Relaxed structures: Sb(0001) on SnO2(101) (rutile structure)

The metal film is strained to fit the substrate, and the learned potential PET-MAD placed it. DFT then relaxed the substrate's upper half and the film's two nearest planes, with the rest of the film rigid.

The substrate's slab alone (64 O and 32 Sn atoms), relaxed in r2SCAN+rVV10:
96
Lattice="-5.7226 9.4919 0 -5.7226 -9.4919 0 0 0 32.2919" pbc="T T F"
O -4.739 -6.239 5.5
O -7.601 -5.627 5.5
O -10.462 -1.494 5.5
O -4.739 -1.494 5.5
O -7.601 -0.881 5.5
O -1.878 -0.881 5.5
O -4.739 3.252 5.5
O -7.601 3.865 5.5
Sn -6.362 -6.936 6.372
Sn -3.501 -4.93 6.372
Sn -6.362 -2.191 6.372
Sn -9.223 -0.184 6.372
Sn -3.501 -0.184 6.372
Sn -6.362 2.555 6.372
Sn -3.501 4.562 6.372
Sn -6.362 7.301 6.372
O -5.211 -8.584 7.063
O -5.211 -3.838 7.063
O -8.072 -3.282 7.063
O -2.349 -3.282 7.063
O -5.211 0.908 7.063
O -8.072 1.464 7.063
O -2.35 1.464 7.063
O -5.211 5.654 7.063
O -6.555 -6.2 8.25
O -3.694 -5.666 8.251
O -6.555 -1.454 8.25
O -9.416 -0.92 8.251
O -3.694 -0.92 8.251
O -6.555 3.292 8.25
O -3.694 3.826 8.251
O -6.555 8.038 8.25
Sn -5.366 -4.701 8.975
Sn -8.227 -2.419 8.975
Sn -2.504 -2.419 8.975
Sn -11.088 0.045 8.975
Sn -5.366 0.045 8.975
Sn -8.227 2.327 8.975
Sn -2.504 2.327 8.975
Sn -5.366 4.791 8.975
O -7.017 -3.824 9.797
O -4.156 -3.295 9.797
O -7.017 0.922 9.797
O -1.295 0.922 9.797
O -9.879 1.451 9.797
O -4.156 1.451 9.797
O -7.017 5.668 9.797
O -4.156 6.197 9.797
O -5.46 -5.642 10.83
O -8.321 -1.477 10.83
O -2.599 -1.477 10.83
O -5.46 -0.896 10.83
O -8.321 3.269 10.83
O -2.599 3.269 10.83
O -5.46 3.85 10.83
O -5.46 8.596 10.83
Sn -4.271 -7.073 11.648
Sn -7.133 -4.792 11.648
Sn -9.994 -2.327 11.648
Sn -4.271 -2.327 11.648
Sn -7.133 -0.046 11.648
Sn -1.41 -0.046 11.648
Sn -4.271 2.419 11.648
Sn -7.133 4.7 11.648
O -5.95 -8.029 12.368
O -8.811 -3.835 12.368
O -3.089 -3.836 12.368
O -5.95 -3.283 12.368
O -8.811 0.911 12.368
O -3.089 0.911 12.368
O -5.95 1.463 12.368
O -5.95 6.209 12.368
O -4.424 -6.214 13.56
O -7.285 -5.651 13.56
O -10.146 -1.468 13.56
O -4.424 -1.468 13.56
O -7.285 -0.905 13.56
O -1.563 -0.905 13.56
O -4.424 3.278 13.56
O -7.285 3.841 13.56
Sn -6.139 -7.302 14.249
Sn -3.277 -4.563 14.249
Sn -6.139 -2.556 14.249
Sn -9 0.183 14.249
Sn -3.277 0.183 14.249
Sn -6.139 2.19 14.249
Sn -3.277 4.929 14.249
Sn -6.139 6.936 14.249
O -4.902 -3.868 15.12
O -7.763 -3.251 15.12
O -2.041 -3.251 15.12
O -10.625 0.878 15.12
O -4.902 0.878 15.12
O -7.763 1.495 15.12
O -2.041 1.495 15.12
O -4.902 5.624 15.12

The strained film alone (42 Sb atoms), relaxed in r2SCAN+rVV10:
42
Lattice="-5.7226 9.4919 0 -5.7226 -9.4919 0 0 0 32.2919" pbc="T T F"
Sb -6.478 -7.105 17.231
Sb -5.66 -3.037 17.231
Sb -1.573 -1.681 17.231
Sb -8.93 -0.325 17.231
Sb -4.843 1.031 17.231
Sb -8.113 3.743 17.231
Sb -4.025 5.099 17.231
Sb -7.314 -4.829 18.774
Sb -3.226 -3.473 18.774
Sb -6.496 -0.761 18.774
Sb -2.409 0.595 18.774
Sb -9.766 1.951 18.774
Sb -5.679 3.307 18.774
Sb -4.861 7.375 18.774
Sb -5.769 -9.303 21.193
Sb -4.952 -5.235 21.193
Sb -8.222 -2.523 21.193
Sb -4.134 -1.167 21.193
Sb -7.404 1.545 21.193
Sb -3.316 2.901 21.193
Sb -6.587 5.613 21.193
Sb -6.587 -7.043 22.703
Sb -5.769 -2.975 22.703
Sb -1.681 -1.619 22.703
Sb -9.039 -0.263 22.703
Sb -4.952 1.093 22.703
Sb -8.222 3.805 22.703
Sb -4.134 5.161 22.703
Sb -7.404 -4.783 24.974
Sb -3.317 -3.427 24.974
Sb -6.587 -0.715 24.974
Sb -2.499 0.641 24.974
Sb -9.857 1.997 24.974
Sb -5.769 3.353 24.974
Sb -4.952 7.421 24.974
Sb -5.769 -9.303 26.485
Sb -4.952 -5.235 26.485
Sb -8.222 -2.523 26.485
Sb -4.134 -1.167 26.485
Sb -7.404 1.545 26.485
Sb -3.316 2.901 26.485
Sb -6.587 5.613 26.485
